Relaxed crystal structures

GeSe (R3m), relaxed in r2SCAN:
{"group": "R3m", "cell": {"a": 3.914, "c": 10.776}, "sites": [["Ge", "3a", 0, 0, 0], ["Se", "3a", 0, 0, 0.4569]]}

SnS (Pnma), relaxed in HSEsol:
{"group": "Pnma", "cell": {"a": 11.065, "b": 3.941, "c": 4.356}, "sites": [["Sn", "4c", 0.1183, 0.25, 0.1264], ["S", "4c", 0.8507, 0.25, 0.4817]]}

SiS (Pmma), relaxed in r2SCAN:
{"group": "Pmma", "cell": {"a": 3.957, "b": 3.315, "c": 7.682}, "sites": [["Si", "2e", 0.25, 0, 0.0853], ["S", "2f", 0.25, 0.5, 0.2644]]}

SnO (P212121), relaxed in r2SCAN:
{"group": "P2_12_12_1", "cell": {"a": 4.981, "b": 5.519, "c": 11.437}, "sites": [["Sn", "4a", 0.1474, 0.0026, 0.4841], ["Sn", "4a", 0.2106, 0.6859, 0.751], ["O", "4a", -0.0109, 0.5463, 0.1914], ["O", "4a", 0.1934, 0.6539, 0.9375]]}

GeSe (Pnma), relaxed in HSEsol:
{"group": "Pnma", "cell": {"a": 10.747, "b": 3.798, "c": 4.405}, "sites": [["Ge", "4c", 0.1216, 0.25, 0.1145], ["Se", "4c", 0.8532, 0.25, 0.5035]]}
